Relaxed point defects in BiGaTeO6 (P-31c)

Each is one defect in a periodic cell, named by the atoms that it adds and removes. Nearby atoms may have rearranged, and its site needn't be the most stable one. Unless it was free, the lattice is the bulk crystal's, which may come from another functional.

Bi in place of one Te atom (Bi9Ga8O48Te7, charge -2, atomic moments summing to 0.9 μB), loosely relaxed in r2SCAN+rVV10:
72
Lattice="0 0 9.955 10.3104 0 0 5.1552 8.9291 0" pbc="T T T"
Bi 5.155 0.053 0.035
Bi 12.84 4.435 0.036
Bi 7.735 4.463 0.004
Bi 5.207 8.898 0.036
O 4.392 1.716 1.273
O 11.786 2.949 1.284
O 7.036 8.727 1.267
O 7.079 0.034 1.408
O 9.319 1.621 1.429
O 6.871 2.832 1.418
O 4.492 4.514 1.417
O 9.586 4.531 1.415
O 6.754 6.027 1.42
O 11.902 6.1 1.418
O 4.231 7.254 1.417
O 9.403 7.255 1.43
Bi 2.578 1.487 2.485
Te 7.734 1.49 2.487
Ga 5.187 2.992 2.483
Ga 10.281 2.995 2.491
Te 5.159 5.946 2.487
Te 10.306 5.948 2.49
Ga 7.732 7.404 2.488
Ga 12.888 7.44 2.489
O 6.15 1.619 3.544
O 6.061 7.253 3.548
O 8.392 0.035 3.567
O 8.598 2.831 3.557
O 5.88 4.528 3.56
O 10.973 4.516 3.559
O 8.711 6.028 3.557
O 3.562 6.096 3.559
O 11.234 7.257 3.561
O 11.076 1.719 3.701
O 3.682 2.943 3.692
O 8.426 8.728 3.708
Bi 10.314 0.056 4.94
Bi 2.627 4.429 4.939
Bi 10.256 8.901 4.938
Bi 7.732 4.462 4.972
O 4.231 1.662 6.403
O 9.385 1.677 6.386
O 6.748 2.823 6.4
O 11.912 2.835 6.408
O 4.509 4.426 6.376
O 9.657 4.427 6.392
O 6.809 6.139 6.398
O 11.959 6.145 6.389
O 9.323 7.288 6.388
O 14.475 7.279 6.389
O 7.065 8.897 6.399
O 12.243 8.89 6.382
Ga 2.578 1.486 7.467
Ga 7.732 1.465 7.464
Te 5.152 2.974 7.465
Te 10.313 2.973 7.467
Ga 5.141 5.959 7.463
Ga 10.328 5.958 7.465
Te 7.734 7.445 7.466
Te 12.889 7.44 7.464
O 6.08 1.675 8.542
O 11.233 1.659 8.528
O 3.553 2.836 8.525
O 8.717 2.822 8.531
O 5.809 4.428 8.538
O 8.659 6.138 8.531
O 13.82 6.147 8.538
O 6.146 7.286 8.543
O 11.304 7.275 8.539
O 8.402 8.897 8.533
O 13.532 8.891 8.545
O 10.957 4.425 8.554

Te in place of one O atom (Bi8Ga8O47Te9, charge +2), loosely relaxed in r2SCAN+rVV10:
72
Lattice="0 0 9.955 10.3104 0 0 5.1552 8.9291 0" pbc="T T T"
Bi 12.784 4.553 0.023
Bi 10.532 8.881 0.066
Te 7.261 8.055 0.31
O 4.377 1.594 1.31
O 4.484 4.627 1.331
O 7.186 0.178 1.399
O 1.723 2.851 1.378
O 6.905 2.933 1.394
O 9.346 1.839 1.455
O 9.751 4.566 1.51
O 6.801 6.341 1.487
O 11.894 6.271 1.482
O 14.524 7.394 1.493
O 9.358 7.292 1.805
Ga 5.159 3.05 2.334
Te 2.64 1.382 2.371
Te 7.775 1.645 2.544
Ga 10.458 3.039 2.541
Te 5.089 6.032 2.511
Ga 12.875 7.545 2.604
Te 10.398 5.968 2.653
Ga 7.864 7.267 3.148
O 3.56 2.7 3.42
O 1.019 1.621 3.523
O 5.819 4.565 3.468
O 8.396 0.157 3.586
O 6.191 1.818 3.553
O 8.756 2.864 3.631
O 11.152 4.515 3.63
O 13.847 6.132 3.605
O 6.045 7.296 3.654
O 11.274 7.326 3.716
O 3.222 0.011 3.768
O 8.83 5.873 3.855
Bi 10.29 0.119 4.969
Bi 5.192 0.177 4.976
Bi 2.692 4.333 4.972
Bi 7.625 4.277 5.043
O 12.011 5.95 6.326
O 6.799 6.151 6.293
O 9.405 7.364 6.272
O 12.219 8.776 6.286
O 7.059 8.924 6.327
O 9.264 1.662 6.407
O 6.625 2.687 6.44
O 11.798 2.82 6.378
O 4.563 4.426 6.431
O 9.522 4.381 6.383
O 4.223 7.312 6.414
O 4.131 1.735 6.455
Te 7.79 7.444 7.25
Ga 7.601 1.384 7.418
Ga 10.308 5.899 7.358
Te 12.872 7.317 7.364
Ga 2.487 1.54 7.466
Te 10.218 2.949 7.459
Ga 5.191 5.934 7.472
Te 5.085 2.976 7.574
O 8.656 6.169 8.39
O 11.296 7.15 8.437
O 3.184 0.002 8.488
O 11.118 1.615 8.513
O 3.551 6.136 8.528
O 6.259 7.293 8.501
O 13.262 8.823 8.505
O 5.983 1.601 8.603
O 8.629 2.724 8.588
O 3.458 2.912 8.591
O 5.908 4.403 8.575
O 10.825 4.382 8.558
Bi 9.746 0.266 9.94
Bi 7.904 4.393 9.907

Te in place of one O atom (Bi8Ga8O47Te9, charge +4), loosely relaxed in r2SCAN+rVV10:
72
Lattice="0 0 9.955 10.3104 0 0 5.1552 8.9291 0" pbc="T T T"
Bi 5.388 0.105 0.017
Bi 12.735 4.488 0.009
Te 7.442 7.457 0.358
O 6.66 5.865 1.11
O 4.299 1.576 1.288
O 4.327 4.564 1.321
O 14.557 7.376 1.349
O 7.172 0.189 1.37
O 9.22 1.908 1.396
O 11.894 2.839 1.383
O 6.77 2.873 1.411
O 11.789 6.283 1.382
O 9.645 4.587 1.546
O 8.996 7.283 1.709
Ga 5.038 3.014 2.336
Te 2.513 1.384 2.378
Te 5.059 5.988 2.369
Ga 12.87 7.551 2.463
Te 7.703 1.629 2.553
Ga 10.373 3.053 2.595
Te 10.361 5.964 2.613
O 6.137 7.305 3.325
O 3.444 2.725 3.392
O 5.732 4.566 3.42
O 13.858 6.227 3.513
Ga 7.95 7.414 3.452
O 11.156 7.435 3.517
O 8.359 0.149 3.564
O 11.207 1.66 3.603
O 6.112 1.796 3.577
O 8.646 2.896 3.628
O 11.156 4.561 3.608
O 3.305 0.121 3.949
O 8.879 5.925 3.894
Bi 10.246 0.086 4.916
Bi 2.758 4.412 4.908
Bi 5.278 0.214 5.02
Bi 7.548 4.302 5.036
O 9.387 1.657 6.294
O 12.064 6.005 6.296
O 1.916 0.076 6.362
O 6.732 2.661 6.424
O 11.904 2.947 6.368
O 4.681 4.419 6.397
O 9.443 4.419 6.412
O 12.353 8.764 6.362
O 4.232 1.699 6.479
O 6.87 6.179 6.464
O 4.284 7.261 6.47
O 9.372 7.295 6.492
Ga 10.428 5.903 7.293
Ga 7.733 1.347 7.388
Te 10.285 2.976 7.371
Te 12.959 7.293 7.435
Te 7.737 7.578 7.353
Ga 2.573 1.61 7.474
Ga 5.221 5.913 7.546
Te 5.177 2.985 7.55
O 11.347 7.17 8.446
O 11.231 1.712 8.471
O 8.787 2.505 8.55
O 10.728 4.437 8.535
O 3.191 0.011 8.603
O 6.121 1.642 8.608
O 3.562 2.919 8.581
O 5.993 4.386 8.578
O 3.562 6.043 8.56
O 6.153 7.424 8.604
O 13.466 8.821 8.591
O 8.425 6.435 8.973
Bi 9.944 0.394 9.878
Bi 7.915 4.074 9.93

Te in place of one O atom (Bi8Ga8O47Te9, charge +6), loosely relaxed in r2SCAN+rVV10:
72
Lattice="0 0 9.955 10.3104 0 0 5.1552 8.9291 0" pbc="T T T"
Te 7.502 7.478 0.217
O 6.713 5.91 1.054
O 11.859 6.14 1.319
O 14.559 7.362 1.265
O 7.092 0.111 1.386
O 9.167 1.805 1.429
O 1.563 2.553 1.426
O 6.675 2.745 1.424
O 4.39 4.538 1.382
O 9.629 4.49 1.47
O 4.085 1.634 1.562
O 9.086 7.264 1.551
Te 5.121 6.037 2.323
Ga 12.887 7.474 2.383
Ga 5.114 3.108 2.52
Te 10.394 5.87 2.51
Te 7.645 1.538 2.583
Ga 10.276 2.964 2.579
Te 2.607 1.681 2.748
O 6.162 7.425 3.205
Ga 7.972 7.396 3.208
O 5.899 4.671 3.405
O 11.131 4.446 3.534
O 3.648 6.281 3.505
O 11.217 7.298 3.461
O 8.298 0.068 3.581
O 0.93 1.561 3.636
O 8.623 2.812 3.632
O 3.259 0.167 3.708
O 6.079 1.743 3.65
O 3.518 2.977 3.705
O 8.901 5.959 3.778
Bi 7.655 4.354 5.028
Bi 12.967 4.697 5.041
Bi 15.292 8.878 4.986
Bi 5.368 0.048 5.056
O 1.914 0.092 6.251
O 9.455 1.675 6.307
O 11.97 3.003 6.345
O 6.726 6.207 6.342
O 6.786 2.745 6.402
O 4.577 4.405 6.381
O 9.318 7.241 6.437
O 12.32 8.851 6.409
O 4.338 1.59 6.462
O 9.45 4.455 6.54
O 11.879 6.166 6.457
O 14.46 7.245 6.513
Te 7.663 7.552 7.228
Ga 7.809 1.444 7.383
Ga 2.623 1.59 7.378
Te 10.371 3.009 7.396
Te 5.207 2.979 7.481
Ga 5.133 5.903 7.541
Ga 10.285 5.968 7.547
Te 12.861 7.373 7.555
O 1.024 1.726 8.443
O 5.927 4.424 8.533
O 8.328 8.841 8.528
O 6.229 1.746 8.61
O 8.9 2.514 8.6
O 3.636 2.81 8.557
O 10.861 4.454 8.59
O 13.758 6.031 8.601
O 6.144 7.412 8.55
O 11.234 7.365 8.59
O 13.471 8.873 8.616
O 8.405 6.346 8.841
Bi 5.386 0.224 9.937
Bi 10 0.436 9.866
Bi 7.788 4.016 9.927
Bi 12.835 4.393 9.93

Te in place of one O atom (Bi8Ga8O47Te9, charge -2), loosely relaxed in r2SCAN+rVV10:
72
Lattice="0 0 9.955 10.3104 0 0 5.1552 8.9291 0" pbc="T T T"
Bi 9.694 0.185 0.001
Bi 12.719 4.51 0.008
Te 7.215 8.652 0.614
O 7.263 0.145 1.344
O 4.355 1.612 1.4
O 6.916 2.906 1.422
O 4.394 4.487 1.405
O 9.428 1.812 1.518
O 4.219 7.253 1.473
O 1.792 2.963 1.574
O 9.843 4.516 1.626
O 6.783 5.834 1.619
O 11.922 6.235 1.589
O 9.394 7.12 1.643
Ga 5.21 2.979 2.395
Te 2.678 1.464 2.473
Te 7.804 1.602 2.521
Te 5.085 5.903 2.512
Ga 12.892 7.517 2.613
Ga 10.457 3.064 2.687
Te 10.404 5.962 2.73
Ga 7.785 7.213 2.757
O 6.214 1.671 3.539
O 8.471 0.118 3.552
O 1.069 1.627 3.598
O 3.641 2.637 3.587
O 5.632 4.436 3.627
O 3.533 6.104 3.63
O 6.048 7.18 3.618
O 8.397 8.88 3.609
O 8.708 2.847 3.663
O 11.231 7.416 3.719
O 11.141 4.552 3.806
O 8.782 5.971 3.81
Bi 0.028 0.006 4.988
Bi 5.069 0.193 5.033
Bi 2.835 4.297 5.085
Bi 7.545 4.355 5.067
O 1.976 0.067 6.23
O 9.401 7.294 6.245
O 12.188 8.689 6.166
O 9.265 1.649 6.282
O 4.001 2.017 6.34
O 6.637 2.661 6.332
O 11.99 5.885 6.34
O 6.869 6.237 6.318
O 4.203 7.232 6.278
O 11.707 2.869 6.363
O 9.427 4.403 6.415
O 4.668 4.585 6.472
Ga 7.585 1.346 7.298
Te 12.888 7.282 7.279
Te 7.811 7.555 7.309
Ga 2.451 1.602 7.444
Te 10.126 2.926 7.442
Ga 10.268 5.898 7.373
Ga 5.287 6.063 7.554
Te 5.088 3.029 7.659
O 3.509 0.094 8.178
O 13.494 8.787 8.237
O 11.004 1.565 8.449
O 11.339 7.151 8.423
O 6.206 7.58 8.377
O 6.091 1.22 8.496
O 8.545 2.688 8.505
O 13.86 6.156 8.494
O 8.698 6.318 8.488
O 10.74 4.371 8.561
O 3.121 2.922 8.656
O 6.124 4.837 8.742
Bi 7.854 4.593 9.934
Bi 10.405 8.788 9.883

Te in place of one O atom (Bi8Ga8O47Te9, charge +3, atomic moments summing to 0.8 μB), loosely relaxed in r2SCAN+rVV10:
72
Lattice="0 0 9.955 10.3104 0 0 5.1552 8.9291 0" pbc="T T T"
Bi 5.36 0.068 0.027
Bi 12.735 4.503 0.021
Te 7.454 7.56 0.385
O 6.631 5.973 1.163
O 4.303 1.597 1.311
O 4.341 4.591 1.347
O 7.133 0.18 1.384
O 9.264 1.843 1.388
O 11.921 2.811 1.377
O 6.813 2.905 1.357
O 11.764 6.306 1.426
O 14.504 7.392 1.399
O 9.652 4.602 1.538
O 9.068 7.344 1.913
Ga 5.076 3.05 2.335
Te 2.556 1.396 2.424
Te 5.061 6.019 2.412
Te 7.71 1.643 2.512
Ga 12.838 7.552 2.524
Ga 10.386 3.048 2.562
Te 10.327 5.979 2.653
O 3.467 2.762 3.412
O 5.773 4.594 3.431
O 6.121 7.348 3.383
O 6.136 1.855 3.542
O 8.327 0.172 3.573
O 11.226 1.649 3.589
O 8.677 2.891 3.587
O 11.14 4.543 3.602
O 13.863 6.229 3.562
Ga 7.942 7.411 3.552
O 11.191 7.373 3.636
O 8.835 5.873 3.936
O 3.284 0.154 3.99
Bi 10.23 0.085 4.946
Bi 5.302 0.231 5.039
Bi 7.576 4.264 5.043
Bi 2.7 4.413 4.952
O 9.359 1.652 6.332
O 9.527 4.389 6.34
O 6.802 6.22 6.286
O 9.408 7.393 6.264
O 1.863 0.033 6.364
O 6.684 2.628 6.439
O 11.901 2.882 6.37
O 4.633 4.404 6.407
O 12.027 6 6.359
O 12.33 8.773 6.4
O 4.196 1.695 6.48
O 4.256 7.275 6.48
Ga 10.32 5.938 7.347
Te 7.801 7.501 7.26
Ga 7.718 1.365 7.44
Te 10.288 2.975 7.384
Ga 2.544 1.543 7.482
Ga 5.229 5.915 7.497
Te 12.934 7.294 7.46
Te 5.137 2.967 7.559
O 8.638 6.156 8.36
O 11.189 1.673 8.484
O 8.729 2.631 8.528
O 10.807 4.409 8.525
O 11.33 7.199 8.479
O 8.397 8.896 8.505
O 6.079 1.622 8.628
O 3.527 2.901 8.597
O 5.971 4.386 8.554
O 3.576 6.059 8.573
O 6.268 7.324 8.588
O 13.469 8.831 8.609
Bi 9.975 0.294 9.93
Bi 7.91 4.226 9.87

Te in place of one O atom (Bi8Ga8O47Te9, charge +1, atomic moments summing to 0.7 μB), loosely relaxed in r2SCAN+rVV10:
72
Lattice="0 0 9.955 10.3104 0 0 5.1552 8.9291 0" pbc="T T T"
Bi 7.819 4.458 0.015
Bi 12.853 4.533 0.017
Bi 10.52 8.909 0.027
Te 7.337 8.694 0.531
O 7.21 0.097 1.395
O 4.36 1.65 1.445
O 4.485 4.522 1.409
O 4.265 7.286 1.443
O 9.385 1.716 1.466
O 1.771 2.949 1.497
O 6.913 2.861 1.455
O 9.738 4.51 1.503
O 6.836 5.985 1.536
O 11.98 6.149 1.487
O 9.482 7.204 1.601
Te 2.674 1.52 2.486
Ga 5.225 3.014 2.477
Ga 10.413 3.007 2.549
Te 5.162 5.952 2.499
Te 7.799 1.556 2.554
Te 10.429 5.93 2.605
Ga 12.938 7.476 2.571
Ga 7.858 7.235 2.78
O 8.447 0.078 3.58
O 1.042 1.622 3.55
O 6.218 1.683 3.598
O 3.602 2.727 3.606
O 8.75 2.809 3.632
O 5.777 4.51 3.603
O 3.599 6.122 3.603
O 6.101 7.274 3.561
O 8.374 8.909 3.57
O 11.095 4.492 3.66
O 11.305 7.297 3.655
O 8.846 5.979 3.751
Bi 10.317 0.032 4.978
Bi 5.116 0.061 4.977
Bi 2.666 4.423 5.003
Bi 7.677 4.389 5.02
O 1.949 0.001 6.276
O 11.913 6.017 6.346
O 6.754 6.15 6.311
O 9.315 7.275 6.311
O 12.137 8.843 6.271
O 9.308 1.631 6.386
O 4.188 1.771 6.397
O 6.667 2.832 6.434
O 11.821 2.847 6.373
O 9.53 4.377 6.414
O 14.422 7.333 6.377
O 4.495 4.486 6.459
Te 7.706 7.448 7.332
Ga 2.529 1.537 7.401
Ga 7.612 1.466 7.376
Ga 10.227 5.895 7.435
Te 12.779 7.377 7.359
Te 10.236 2.937 7.472
Te 5.095 3.027 7.545
Ga 5.133 6.007 7.494
O 6.115 7.402 8.426
O 8.46 8.928 8.381
O 11.157 1.607 8.49
O 8.572 6.167 8.478
O 13.777 6.211 8.529
O 11.211 7.202 8.464
O 13.163 8.877 8.484
O 5.998 1.676 8.569
O 8.655 2.711 8.568
O 3.473 2.875 8.563
O 10.856 4.385 8.568
O 5.823 4.464 8.605
Bi 9.738 0.137 9.872

Te in place of one O atom (Bi8Ga8O47Te9, charge +5, atomic moments summing to 0.8 μB), loosely relaxed in r2SCAN+rVV10:
72
Lattice="0 0 9.955 10.3104 0 0 5.1552 8.9291 0" pbc="T T T"
Te 7.462 7.478 0.305
O 6.667 5.899 1.081
O 4.351 4.558 1.346
O 14.545 7.379 1.316
O 7.128 0.165 1.386
O 4.224 1.59 1.395
O 9.203 1.86 1.415
O 1.587 2.733 1.384
O 6.74 2.834 1.425
O 11.807 6.235 1.356
O 9.641 4.541 1.511
O 9.019 7.268 1.649
Te 5.076 6.019 2.35
Ga 5.071 3.063 2.418
Ga 12.863 7.525 2.439
Te 2.578 1.486 2.514
Te 7.683 1.598 2.568
Ga 10.344 3.01 2.585
Te 10.366 5.922 2.572
O 6.141 7.37 3.272
O 5.796 4.625 3.417
Ga 7.955 7.401 3.368
O 3.468 2.822 3.504
O 13.893 6.259 3.514
O 11.163 7.379 3.498
O 8.317 0.118 3.582
O 11.229 1.597 3.59
O 6.104 1.794 3.616
O 8.653 2.856 3.634
O 11.144 4.512 3.575
O 3.318 0.138 3.84
O 8.876 5.923 3.848
Bi 10.189 0.026 4.953
Bi 5.333 0.156 5.036
Bi 7.582 4.31 5.036
Bi 2.723 4.518 4.96
O 1.919 0.072 6.304
O 9.405 1.664 6.309
O 11.923 2.96 6.347
O 12.002 6.074 6.343
O 6.753 2.687 6.433
O 4.648 4.409 6.39
O 6.82 6.183 6.422
O 12.348 8.806 6.384
O 4.278 1.65 6.477
O 9.438 4.431 6.466
O 4.242 7.264 6.493
O 9.351 7.277 6.46
Te 7.712 7.566 7.306
Ga 7.761 1.388 7.41
Ga 2.59 1.598 7.427
Te 10.319 2.985 7.382
Ga 10.379 5.924 7.367
Te 5.185 2.98 7.532
Ga 5.191 5.906 7.544
Te 12.923 7.326 7.477
O 11.272 1.711 8.453
O 10.795 4.445 8.545
O 11.299 7.243 8.488
O 6.154 1.681 8.63
O 8.838 2.51 8.584
O 3.578 2.883 8.566
O 5.96 4.401 8.568
O 3.516 6.037 8.568
O 6.15 7.424 8.586
O 13.455 8.836 8.615
O 8.338 8.909 8.566
O 8.417 6.414 8.928
Bi 5.396 0.116 9.947
Bi 9.965 0.41 9.874
Bi 7.863 4.063 9.93
Bi 12.777 4.456 9.946

Te in place of one O atom (Bi8Ga8O47Te9, charge -3, atomic moments summing to 0.8 μB), loosely relaxed in r2SCAN+rVV10:
72
Lattice="0 0 9.955 10.3104 0 0 5.1552 8.9291 0" pbc="T T T"
Bi 12.708 4.515 0.021
Te 7.259 8.448 0.59
O 4.415 1.615 1.336
O 7.245 0.122 1.353
O 6.938 2.901 1.398
O 4.404 4.483 1.401
O 9.445 1.786 1.508
O 1.743 3.015 1.549
O 4.225 7.237 1.485
O 11.925 6.211 1.616
O 9.8 4.532 1.658
O 6.799 5.768 1.678
O 9.429 7.142 1.693
Ga 5.223 2.969 2.372
Te 2.667 1.462 2.47
Te 7.813 1.586 2.494
Te 5.09 5.887 2.527
Ga 12.896 7.507 2.618
Ga 10.444 3.065 2.684
Te 10.408 5.959 2.764
Ga 7.793 7.232 2.819
O 8.478 0.112 3.545
O 6.227 1.671 3.518
O 3.669 2.66 3.575
O 8.693 2.838 3.647
O 5.633 4.417 3.638
O 3.526 6.072 3.629
O 6.029 7.176 3.635
O 1.011 1.675 3.675
O 8.428 8.835 3.692
O 11.135 4.546 3.826
O 8.782 5.953 3.839
O 11.252 7.407 3.75
Bi 0.026 0.046 4.981
Bi 5.062 0.216 5.03
Bi 2.845 4.28 5.081
Bi 7.54 4.336 5.06
O 2.003 0.111 6.183
O 6.892 6.244 6.248
O 14.463 7.205 6.223
O 9.415 7.317 6.233
O 12.183 8.695 6.19
O 9.257 1.66 6.301
O 11.976 5.877 6.344
O 3.998 2.047 6.351
O 6.634 2.652 6.36
O 11.698 2.886 6.394
O 9.422 4.411 6.423
O 4.701 4.575 6.435
Ga 7.579 1.333 7.331
Te 12.885 7.276 7.282
Te 7.8 7.578 7.258
Ga 10.266 5.916 7.372
Ga 2.45 1.616 7.454
Te 10.114 2.94 7.459
Ga 5.28 6.072 7.481
Te 5.097 3.04 7.673
O 3.487 0.106 8.158
O 6.128 7.633 8.205
O 13.51 8.777 8.251
O 8.672 6.333 8.446
O 11.344 7.145 8.431
O 6.071 1.238 8.508
O 11.006 1.579 8.466
O 8.534 2.698 8.517
O 3.568 6.148 8.469
O 10.712 4.383 8.585
O 3.116 2.924 8.672
O 6.144 4.884 8.709
Bi 9.787 0.156 9.935
Bi 7.853 4.623 9.931
Bi 10.372 8.827 9.935

Te in place of one Ga atom (Bi8Ga7O48Te9, charge +3), loosely relaxed in r2SCAN+rVV10:
72
Lattice="0 0 9.955 10.3104 0 0 5.1552 8.9291 0" pbc="T T T"
O 7.087 0.007 1.378
O 1.912 0.058 1.423
O 4.184 1.658 1.386
O 9.355 1.675 1.422
O 6.835 2.786 1.431
O 11.911 2.794 1.424
O 9.675 4.447 1.417
O 4.504 4.502 1.396
O 6.74 6.104 1.4
O 11.889 6.072 1.434
O 4.23 7.248 1.404
O 9.363 7.253 1.384
Te 2.664 1.434 2.489
Te 7.644 1.432 2.486
Ga 5.154 3.013 2.488
Te 10.309 2.973 2.487
Te 5.156 5.95 2.487
Te 10.311 6.046 2.488
Ga 7.702 7.42 2.484
Ga 12.92 7.419 2.489
O 3.474 2.787 3.545
O 8.731 6.074 3.541
O 3.222 0.008 3.596
O 8.399 0.057 3.551
O 6.125 1.656 3.589
O 11.263 1.673 3.551
O 8.709 2.793 3.55
O 10.943 4.446 3.558
O 5.807 4.502 3.578
O 3.571 6.103 3.574
O 6.082 7.247 3.571
O 11.26 7.252 3.592
Bi 10.313 8.927 5.047
Bi 2.675 4.485 5.073
Bi 7.667 4.534 5.071
Bi 5.127 8.831 5.072
O 4.224 1.663 6.392
O 9.396 1.657 6.39
O 6.749 2.846 6.4
O 11.912 2.842 6.395
O 4.511 4.428 6.387
O 9.641 4.427 6.382
O 6.798 6.146 6.391
O 11.981 6.124 6.401
O 9.333 7.289 6.393
O 14.476 7.276 6.396
O 7.058 8.882 6.39
O 12.233 8.899 6.382
Ga 2.559 1.494 7.465
Ga 7.751 1.495 7.464
Te 5.155 2.952 7.465
Te 10.31 2.977 7.465
Ga 5.154 5.949 7.465
Ga 10.31 5.93 7.466
Te 7.75 7.45 7.464
Te 12.87 7.451 7.466
O 6.086 1.663 8.537
O 11.224 1.656 8.538
O 3.561 2.844 8.531
O 8.709 2.841 8.536
O 5.797 4.428 8.544
O 10.981 4.426 8.549
O 8.639 6.122 8.528
O 13.821 6.146 8.538
O 6.145 7.275 8.535
O 11.287 7.289 8.538
O 8.386 8.898 8.547
O 13.563 8.884 8.54
Bi 2.644 4.533 9.859
Bi 7.634 4.484 9.856
Bi 5.184 8.832 9.858
Bi 10.307 8.927 9.883

Te in place of one Ga atom (Bi8Ga7O48Te9, charge +1), loosely relaxed in r2SCAN+rVV10:
72
Lattice="0 0 9.955 10.3104 0 0 5.1552 8.9291 0" pbc="T T T"
O 1.811 2.691 1.319
O 4.263 1.587 1.406
O 9.213 1.574 1.374
O 6.788 2.788 1.426
O 4.489 4.501 1.403
O 9.62 4.644 1.39
O 6.737 6.084 1.407
O 11.901 6.109 1.44
O 4.237 7.254 1.407
O 9.378 7.316 1.399
O 7.107 8.928 1.391
O 12.18 8.924 1.384
Te 2.695 1.4 2.467
Te 7.614 1.426 2.485
Ga 5.145 2.997 2.49
Te 10.306 2.974 2.507
Te 5.15 5.947 2.486
Te 10.312 6.09 2.509
Ga 7.711 7.416 2.478
Ga 12.909 7.436 2.481
O 8.381 0.036 3.548
O 3.497 2.774 3.536
O 1.11 1.469 3.592
O 6.073 1.613 3.579
O 8.518 2.746 3.603
O 5.799 4.502 3.576
O 3.564 6.106 3.565
O 8.71 6.125 3.56
O 6.075 7.246 3.563
O 11.243 7.369 3.563
O 8.47 8.9 3.557
O 10.98 4.697 3.673
Bi 5.149 0.005 5.02
Bi 2.635 4.485 5.02
Bi 7.686 4.513 5.029
Bi 5.147 8.862 5.019
O 4.218 1.689 6.397
O 9.392 1.663 6.385
O 6.749 2.843 6.394
O 11.901 2.846 6.39
O 4.515 4.436 6.393
O 9.628 4.425 6.392
O 6.797 6.148 6.396
O 11.979 6.118 6.393
O 9.325 7.28 6.401
O 14.48 7.268 6.394
O 7.067 8.885 6.377
O 12.244 8.888 6.387
Ga 2.565 1.499 7.459
Ga 7.742 1.485 7.46
Te 5.156 2.973 7.47
Te 10.303 2.973 7.461
Ga 5.155 5.95 7.476
Ga 10.311 5.934 7.467
Te 7.739 7.448 7.467
Te 12.887 7.437 7.466
O 6.085 1.671 8.53
O 11.221 1.653 8.524
O 3.559 2.846 8.542
O 8.711 2.831 8.535
O 10.97 4.417 8.547
O 8.642 6.13 8.541
O 13.824 6.141 8.546
O 6.143 7.285 8.542
O 11.301 7.271 8.533
O 8.378 8.903 8.538
O 13.562 8.882 8.544
O 5.807 4.432 8.554
Bi 2.609 4.49 9.916
Bi 7.685 4.478 9.91
Bi 5.176 8.877 9.904
Bi 10.31 8.919 9.909
